Relaxed structures: amorphous Lu50Ta50 oxide

A learned potential made each cell by melting and quenching, and DFT then relaxed it at 0 K.

A cell of the glass, with its volume free (Lu17O68Ta17), relaxed in r2SCAN+rVV10:
102
Lattice="11.2669 0 0 0 11.2669 0 0 0 11.2669" pbc="T T T"
Ta 4.21 0.428 0.235
O 2.84 4.224 0.191
Lu 10.766 6.89 0.309
O 9.205 1.302 0.364
Ta 8.056 4.834 0.438
O 4.948 2.364 0.597
O 1.655 7.156 0.555
Ta 7.619 8.307 0.601
O 7.618 10.114 0.619
O 0.332 10.816 0.607
O 2.841 10.41 0.664
O 6.255 5.172 1.003
O 0.49 4.53 1.159
O 9.461 8.422 1.321
Lu 10.21 2.979 1.427
Lu 9.517 10.782 1.479
O 9.362 5.733 1.601
O 8.153 3.513 1.803
O 5.265 0.218 1.928
O 2.895 1.284 1.958
Ta 1.557 11.123 2.083
Lu 2.429 5.042 2.163
O 6.924 7.572 2.16
O 0.293 1.524 2.265
Ta 4.914 1.971 2.536
O 3.702 6.642 2.728
O 4.264 3.96 2.905
Lu 5.713 5.809 2.984
O 1.951 9.365 2.953
O 10.977 10.254 2.966
Lu 8.852 7.079 3.308
O 6.413 2.486 3.437
O 9.027 0.632 3.466
O 10.286 3.301 3.635
O 1.851 3.722 3.881
O 10.964 7.441 3.864
Ta 0.612 2.324 4.008
O 7.656 5.443 4.02
Lu 3.512 8.305 4.043
Lu 8.171 3.397 4.091
O 1.484 0.559 4.19
O 8.456 9.086 4.218
Ta 0.372 9.104 4.255
O 4.224 1.461 4.423
O 4.68 9.963 4.637
O 5.571 7.364 4.67
Ta 8.726 10.76 4.874
Lu 3.808 3.481 5.053
O 6.948 0.294 5.204
O 1.899 9.263 5.455
O 10.614 10.188 5.601
Ta 4.911 0.142 5.684
O 0.009 2.045 5.842
O 3.148 6.877 5.82
O 5.157 4.823 5.993
O 7.836 2.813 6.283
Ta 4.975 6.755 6.277
Lu 1.267 0.122 6.358
O 2.436 2.882 6.471
O 5.431 2.03 6.8
O 3.406 0.054 6.858
O 8.804 11.227 6.881
O 11.264 7.828 6.983
Ta 7.309 1.158 7.116
O 0.349 4.991 7.105
O 4.637 8.323 7.348
Ta 0.655 3.133 7.4
Lu 2.386 8.504 7.412
O 6.01 10.951 7.427
Lu 6.424 4.046 7.677
O 6.395 6.298 7.665
Lu 10.1 9.547 8.028
O 1.269 1.362 8.133
O 9.217 6.056 8.149
O 0.998 10.039 8.125
Lu 3.511 2.01 8.205
Ta 11.103 6.484 8.258
O 8.009 8.597 8.328
O 10.328 2.848 8.394
O 4.787 3.577 8.84
O 1.89 6.86 8.775
O 7.751 1.768 8.895
O 1.901 3.677 8.896
Lu 5.621 9.428 8.913
Ta 7.696 6.834 8.987
O 10.172 0.109 9.361
O 3.352 9.045 9.541
O 10.676 7.939 9.58
Ta 9.472 1.823 9.819
O 7.038 4.943 9.78
Lu 1.16 0.081 9.911
O 0.096 5.387 9.991
O 3.032 1.217 10.161
Ta 2.793 7.438 10.346
O 6.485 7.957 10.297
O 5.379 10.972 10.309
O 4.231 6.373 10.454
Ta 1.151 3.923 10.638
O 0.24 2.253 10.735
O 9.225 3.686 10.702
Lu 4.919 4.328 10.771
O 8.56 6.729 10.802

A cell of the glass, with its volume free (Lu17O68Ta17), relaxed in r2SCAN+rVV10:
102
Lattice="11.1514 0 0 0 11.1514 0 0 0 11.1514" pbc="T T T"
O 2.735 7.934 0.158
O 5.642 10.578 0.176
O 1.091 2.308 0.435
O 8.563 3.308 0.38
Lu 7.723 9.941 0.43
Ta 0.957 8.043 0.54
O 0.303 10.049 0.594
O 5.64 6.036 0.726
O 6.145 3.149 0.764
O 0.83 6.139 0.781
O 3.397 3.891 0.95
O 3.921 1.198 1.067
Lu 1.845 0.426 1.157
Lu 10.551 3.75 1.195
Ta 7.378 4.805 1.212
O 9.192 5.631 1.4
Ta 7.76 1.851 1.601
O 9.272 8.649 1.8
Ta 4.604 2.936 1.9
O 9.643 1.784 2.092
O 3.424 6.342 2.168
O 5.441 8.51 2.277
Lu 4.972 10.637 2.328
O 7.858 11.07 2.327
O 1.103 8.228 2.412
O 7.84 3.574 2.645
O 7.224 6.321 2.617
Ta 5.198 6.719 2.634
O 6.012 1.504 2.719
O 2.88 10.259 2.695
O 0.831 3.858 2.821
Ta 9.014 7.098 2.808
O 5.28 4.484 2.931
Lu 1.441 5.977 2.947
Lu 10.101 10.98 2.884
O 0.877 1.093 3.04
O 10.499 6.242 3.63
O 3.435 2.72 3.715
Ta 1.95 9.232 4.012
Ta 1.565 2.538 4.103
O 8.408 7.924 4.442
O 0.238 9.811 4.394
O 2.136 7.379 4.456
O 5.455 10.474 4.475
Lu 7.162 0.656 4.586
O 5.3 6.642 4.578
O 9.109 11.063 4.744
Lu 4.852 4.104 5.045
O 6.736 2.709 5.208
O 1.137 4.02 5.314
O 3.121 9.534 5.488
O 1.594 1.354 5.623
Lu 10.482 5.19 5.605
Lu 9.693 9.255 5.724
O 3.38 5.303 5.838
O 8.306 5.444 5.756
Lu 6.951 7.137 6.011
Lu 3.57 7.353 5.995
O 10.834 7.375 6.098
O 9.578 3.2 6.166
Ta 7.829 3.692 6.361
Ta 5.067 10.345 6.365
O 6.649 0.075 6.629
O 3.938 0.699 6.659
O 5.268 8.461 6.737
O 6.046 4.682 6.85
O 7.984 8.795 6.989
O 3.944 3.148 7.287
Lu 2.137 4.532 7.326
Ta 2.258 1.033 7.427
O 0.167 5.418 7.618
O 2.174 7.314 7.709
O 1.177 2.643 7.79
O 10.324 9.114 7.847
Ta 0.21 7.292 7.913
O 1.59 10.543 7.995
O 7.452 3.037 8.168
O 7.098 6.813 8.23
Ta 5.423 3.436 8.376
Ta 8.501 8.326 8.749
O 4.556 10.318 8.679
O 9.717 6.952 9.018
Lu 3.029 8.786 9.246
O 2.758 1.503 9.348
O 10.772 1.308 9.433
O 5.38 1.848 9.435
O 4.972 4.78 9.536
Lu 11.065 10.385 9.52
O 2.131 4.454 9.587
O 4.449 7.198 9.609
Lu 8.923 2.381 9.674
O 0.777 8.288 9.693
Ta 1.046 2.851 9.769
O 8.977 9.848 9.848
Ta 6.222 6.531 9.889
O 10.609 3.807 10.101
Ta 4.395 0.339 10.167
O 7.468 5.19 10.425
O 7.223 8.118 10.385
O 2.818 10.472 10.657
O 7.956 0.943 11.031
Lu 3.303 5.707 11.014

A cell of the glass, with its volume free (Lu17O68Ta17), relaxed in r2SCAN+rVV10:
102
Lattice="11.047 0 0 0 11.047 0 0 0 11.047" pbc="T T T"
O 3.954 0.325 0.073
Ta 3.513 9.492 0.08
O 10.092 8.305 0.183
Lu 5.609 1.661 0.364
O 3.893 7.614 0.409
O 6.634 9.038 0.434
O 0.683 3.779 0.874
O 1.817 9.993 0.887
Ta 10.399 2.477 0.971
O 8.089 6.973 0.96
Ta 7.292 5.256 1.226
Lu 2.3 1.029 1.32
O 0.854 6.286 1.287
O 3.845 2.58 1.375
O 6.347 3.434 1.645
O 3.169 5.253 1.575
O 6.881 0.671 1.72
O 4.35 9.604 1.99
Lu 9.996 7.285 2.068
O 0.127 1.204 2.203
O 9.073 3.006 2.273
Ta 4.447 3.991 2.438
O 5.583 5.693 2.533
Lu 6.538 9.781 2.489
Lu 3.958 7.484 2.652
Ta 1.438 5.184 2.757
O 8.505 8.881 2.844
O 8.296 5.403 3.05
Lu 7.25 1.962 3.313
O 11.02 8.78 3.25
O 0.427 3.55 3.407
O 2.491 0.871 3.469
O 2.907 3.954 3.644
O 10.768 5.855 3.572
O 2.248 6.558 3.776
O 5.58 0.262 4.046
Ta 9.687 4.218 4.011
O 5.674 8.083 3.966
O 5.304 3.255 4.055
O 2.932 9.025 4.094
Ta 0.569 1.57 4.224
Ta 9.588 9.746 4.18
Ta 3.782 10.686 4.344
O 8.146 0.037 4.405
Lu 6.583 5.235 4.521
O 9.847 2.202 4.667
O 0.05 10.898 4.764
O 7.858 3.568 4.85
Lu 1.178 8.096 4.934
Lu 3.457 2.918 5.517
O 4.807 5.983 5.538
O 1.407 2.366 5.629
O 9.718 8.649 5.628
O 3.417 0.691 5.826
O 10.091 4.594 5.793
O 7.307 6.696 5.91
Ta 5.684 7.843 5.879
O 4.757 9.648 5.93
Lu 6.651 10.929 6.103
Lu 8.972 2.83 6.636
O 0.617 6.859 6.637
O 7.049 8.989 6.668
O 2.672 4.633 6.782
O 1.977 9.066 6.817
O 5.059 3.536 6.98
O 8.061 1.007 7.402
Ta 4.31 5.392 7.426
Lu 8.728 7.784 7.352
Lu 0.553 4.843 7.502
O 4.552 7.442 7.472
O 5.311 0.78 7.596
O 10.725 2.799 7.734
Lu 3.531 10.356 7.718
O 9.252 5.673 8.201
Ta 1.074 7.992 8.171
O 2.282 0.963 8.322
O 7.611 3.491 8.29
O 6.122 5.551 8.258
Ta 5.941 2.375 8.357
O 10.463 8.663 8.536
O 10.529 0.342 8.808
Ta 0.852 1.879 8.946
O 8.093 9.719 8.942
O 1.026 6.335 9.13
Ta 7.769 5.218 9.22
O 3.678 5.743 9.196
Ta 8.655 0.483 9.311
O 1.511 3.626 9.307
O 7.621 7.311 9.358
O 4.525 9.364 9.471
O 1.997 9.095 9.558
O 4.893 2.92 9.705
Lu 5.232 7.286 9.677
O 6.942 1.308 9.765
O 9.436 2.053 10.461
Lu 0.17 10.001 10.521
Lu 2.036 5.258 10.645
Ta 8.255 8.68 10.68
O 0.805 1.288 10.82
O 6.177 5.619 10.817
O 8.48 4.537 10.913
O 9.035 10.549 10.996

A cell of the glass, with its volume free (Lu17O68Ta17), relaxed in r2SCAN+rVV10:
102
Lattice="11.0482 0 0 0 11.0482 0 0 0 11.0482" pbc="T T T"
O 2.193 0.878 0.008
Ta 6.334 6.11 0.029
O 8.422 8.645 0.026
O 2.343 5.286 0.089
Ta 5.713 2.837 0.323
O 10.979 10.465 0.322
O 2.662 9.531 0.541
Lu 9.176 4.149 0.612
O 10.306 6.337 0.573
O 10.986 2.588 0.663
O 4.401 6.747 0.763
Ta 9.726 0.787 1.026
O 3.962 3.102 1.182
O 6.648 4.496 1.34
O 6.242 1.488 1.413
O 5.448 9.169 1.449
O 7.013 7.044 1.729
Ta 7.49 8.964 1.743
O 8.272 10.772 1.714
Ta 2.81 5.975 1.783
O 8.909 2.262 1.972
Lu 2.051 10.872 2.169
O 1.874 4.224 2.345
O 10.965 0.487 2.605
O 1.205 6.718 2.659
O 3.244 7.87 2.678
O 9.924 4.512 2.797
Lu 10.076 6.663 2.824
Lu 0.251 2.741 2.877
O 4.178 5.127 2.854
O 2.292 1.77 2.986
O 8.878 8.517 2.959
Ta 3.49 3.281 3.199
Lu 7.271 1.501 3.284
Lu 6.383 5.249 3.36
Ta 4.684 8.898 3.474
O 6.592 9.42 3.629
O 4.01 10.673 3.567
O 5.15 2.46 3.686
O 1.563 9.651 3.925
O 5.485 7.165 4.125
O 7.553 3.478 4.236
O 8.297 6.041 4.181
Ta 1.727 7.743 4.337
Lu 10.317 10.01 4.253
O 10.883 7.856 4.423
O 8.763 0.494 4.55
Ta 9.338 4.311 4.828
O 10.463 2.747 4.851
O 2.775 6.223 4.924
O 3.038 3.385 5.028
Lu 7.523 7.863 4.977
O 3.656 8.55 5.143
Lu 4.334 1.099 5.257
O 5.584 5.02 5.44
O 10.574 5.501 5.524
O 6.533 1.08 5.56
Ta 4.418 6.499 5.899
O 8.694 9.377 5.894
O 0.235 10.765 5.938
Lu 6.583 3.317 6.247
Ta 8.054 0.061 6.319
Lu 2.266 10.156 6.29
O 2.361 1.368 6.51
O 6.108 7.454 6.544
O 1.396 8.123 6.462
O 8.637 4.071 6.639
Lu 0.14 1.622 6.714
O 4.392 10.564 6.809
O 4.661 2.429 6.983
Ta 2.825 3.292 7.079
O 0.953 3.605 7.077
O 3.736 5.015 7.136
O 9.176 1.161 7.417
Lu 10.49 5.111 7.643
O 3.683 7.421 7.57
O 6.918 10.407 7.717
Lu 5.408 8.821 7.966
O 6.985 2.253 8.127
Ta 1.708 7.843 8.34
Lu 5.322 0.825 8.353
O 1.268 6.045 8.507
O 9.498 6.818 8.534
O 2.141 9.84 8.467
O 0.482 0.917 8.883
O 2.785 3.452 9.022
Ta 8.611 2.272 9.087
O 9.832 3.686 9.263
Lu 3.546 5.563 9.289
O 0.247 8.497 9.618
O 4.772 9.993 9.735
O 5.769 7.544 9.87
O 2.964 7.656 9.859
O 4.89 1.907 10.04
Ta 1.215 10.723 9.979
O 5.366 4.729 10.167
Ta 9.68 7.454 10.237
O 9.035 0.87 10.267
O 7.608 3.035 10.536
O 8.104 5.931 10.507
Lu 2.077 3.037 11.03
Ta 4.207 8.699 10.966

A cell of the glass, with its volume free (Lu17O68Ta17), relaxed in r2SCAN+rVV10:
102
Lattice="11.0692 0 0 0 11.0692 0 0 0 11.0692" pbc="T T T"
Lu 2.015 6.708 0.013
Lu 8.105 3.454 0.357
O 1.852 0.55 0.459
O 3.782 5.238 0.558
O 9.105 7.659 0.736
O 6.439 6.745 0.913
O 0.228 5.873 1.008
O 4.873 9.08 1.067
O 7.891 10.844 1.12
O 10.358 10.72 1.179
O 2.092 3.576 1.288
Ta 4.088 3.59 1.354
Ta 0.276 3.59 1.556
Lu 7.145 8.861 1.561
Lu 1.16 9.847 1.647
O 2.498 7.898 1.721
O 8.198 2.091 2.028
O 8.335 5.026 2.103
O 10.822 1.978 2.248
Ta 9.999 6.518 2.237
Ta 9.326 0.478 2.431
O 5.746 4.005 2.409
Ta 6.422 5.901 2.628
O 10.921 8.165 2.553
Ta 3.986 8.474 2.715
O 4.739 6.674 2.913
O 10.837 4.691 3.014
O 2.903 10.104 3.023
O 3.474 2.955 3.245
O 7.621 7.33 3.276
O 5.821 9.409 3.338
O 8.482 9.964 3.447
O 11.018 10.847 3.729
Lu 7.631 3.218 3.797
O 10.003 6.607 4.233
O 9.246 1.593 4.386
O 6.533 5.154 4.535
Lu 10.448 8.832 4.583
O 3.767 8.221 4.702
Ta 7.05 9.42 4.84
Ta 2.874 2.394 4.915
O 0.9 2.774 4.856
Lu 10.926 4.772 5.119
Lu 3.39 10.335 5.068
O 4.287 1.196 5.24
O 8.939 4.189 5.247
Ta 10.857 1.086 5.254
Lu 8.125 6.39 5.386
O 6.62 2.634 5.637
O 1.79 0.633 5.693
O 6.317 7.716 5.706
O 8.635 8.509 5.722
O 7.649 10.914 5.848
O 5.381 9.956 5.909
O 0.843 8.049 6.097
O 3.467 3.621 6.162
O 10.5 10.475 6.266
Lu 5.542 4.503 6.388
Ta 4.59 8.024 6.58
O 1.208 5.27 6.68
Lu 5.929 0.838 6.773
Lu 8.447 2.97 6.911
O 4.189 6.215 6.857
O 9.867 6.243 6.874
O 10.303 1.881 6.973
O 3.113 9.28 7
O 7.372 5.312 7.269
Lu 1.216 10.079 7.457
Ta 0.494 6.879 7.555
Lu 8.793 9.682 7.558
Lu 2.686 4.581 8.057
O 6.681 2.606 8.173
O 5.324 8.46 8.329
O 10.925 8.669 8.333
O 9.586 4.05 8.391
O 7.272 10.992 8.377
O 4.162 1.493 8.482
Ta 8.709 5.795 8.615
O 4.748 4.369 8.737
O 8.431 7.734 8.755
O 1.031 0.541 8.905
O 1.898 6.438 8.861
Lu 10.76 2.395 9.166
O 1.831 2.955 9.302
O 10.466 6.447 9.422
Ta 5.349 2.586 9.489
O 9.329 9.999 9.776
O 3.547 10.421 9.801
Ta 2.553 1.087 9.95
O 8.861 1.689 10.076
O 7.702 5.227 10.076
Ta 4.834 9.094 10.11
Ta 10.023 8.255 10.194
Ta 7.773 0.129 10.258
Lu 5.529 5.806 10.298
O 4.013 7.421 10.287
O 6.249 1.249 10.542
O 6.694 9.41 10.458
O 0.682 8.521 10.883
O 3.863 2.273 11.015
O 10.314 3.562 11.061
O 5.824 3.749 11.066

A cell of the glass, with its volume free (Lu17O68Ta17), relaxed in r2SCAN+rVV10:
102
Lattice="11.2595 0 0 0 11.2595 0 0 0 11.2595" pbc="T T T"
O 3.793 7.204 0.046
O 8.237 8.972 -0.001
O 1.856 11.202 0.114
O 1.562 5.553 0.219
O 7.451 5.094 0.399
O 4.68 10.495 0.413
Lu 7.633 1.557 0.514
Lu 5.353 5.511 0.671
O 1.816 8.613 0.887
O 10.663 6.962 0.986
Lu 8.277 7.066 0.977
O 6.196 7.377 1.018
Lu 3.622 1.012 1.171
O 1.407 2.693 1.183
O 5.741 1.609 1.658
Lu 5.986 9.365 1.695
Ta 2.926 7.314 1.799
Lu 0.808 10.289 1.912
O 7.587 11.045 1.958
O 3.805 5.603 2.357
O 6.036 4.533 2.633
O 7.887 8.528 2.646
O 10.256 0.001 2.653
O 8.079 2.39 2.728
O 3.441 2.765 2.716
O 4.037 8.494 2.69
O 2.584 11.193 2.674
O 0.18 4.651 2.783
O 9.019 5.966 2.763
Ta 10.862 6.513 2.926
Ta 1.548 3.338 3.026
O 10.63 8.705 3.013
O 1.571 6.975 3.18
Ta 8.893 9.988 3.192
Ta 6.534 1.097 3.304
Ta 4.486 4.179 3.629
Lu 7.924 4.411 3.65
O 5.481 10.799 3.555
Lu 9.841 1.658 3.99
O 0.786 1.987 4.002
O 2.482 4.404 4.278
Lu 3.553 10.12 4.261
O 8.072 0.257 4.367
O 5.619 2.421 4.446
O 1.204 9.987 4.545
O 10.635 6.841 4.772
O 9.457 3.53 4.946
O 9.211 9.398 4.997
O 4.688 5.183 5.188
Ta 11.16 8.707 5.151
Lu 2.564 6.17 5.578
Lu 1.303 0.7 5.714
O 7.343 4.659 5.73
O 3.5 0.434 5.756
O 10.429 0.796 5.797
O 4.035 8.604 5.786
O 1.318 7.835 6.167
Lu 5.22 1.431 6.53
Lu 8.891 10.876 6.622
O 7.801 1.834 6.747
Ta 8.59 3.484 6.669
O 1.236 4.969 6.704
O 10.738 9.467 6.846
O 6.451 10.901 6.94
O 1.468 2.186 7.145
Lu 5.801 5.257 7.179
O 3.822 6.365 7.386
O 6.216 7.376 7.435
Ta 4.588 8.197 7.491
O 4.836 3.277 7.601
O 10.182 3.561 7.703
Ta 0.834 3.695 7.936
Lu 0.904 8.558 8.159
O 7.651 4.339 8.259
O 8.138 9.717 8.437
O 3.049 8.234 8.783
Ta 6.432 10.818 8.827
O 10.268 11.241 8.828
O 5.373 1.149 8.858
O 1.686 10.462 8.899
O 2.578 4.055 8.96
O 1.073 6.627 9.049
O 5.126 9.483 9.023
O 5.229 5.117 9.447
Ta 4.723 3.145 9.531
Lu 3.186 6.121 9.519
O 10.534 8.3 9.738
O 0.888 2.155 9.759
Ta 0.564 0.324 9.919
O 0.209 4.384 9.911
Ta 9.305 9.778 10.004
Ta 8.14 4.254 10.132
O 9.34 5.818 10.135
O 7.675 0.104 10.23
O 3.392 2.061 10.457
O 6.432 3.002 10.452
Ta 11.18 6.269 10.485
Lu 3.18 9.528 10.556
O 9.088 2.86 10.796
Ta 1.876 3.612 10.832
O 3.714 4.276 11.144
O 10.597 10.721 11.242
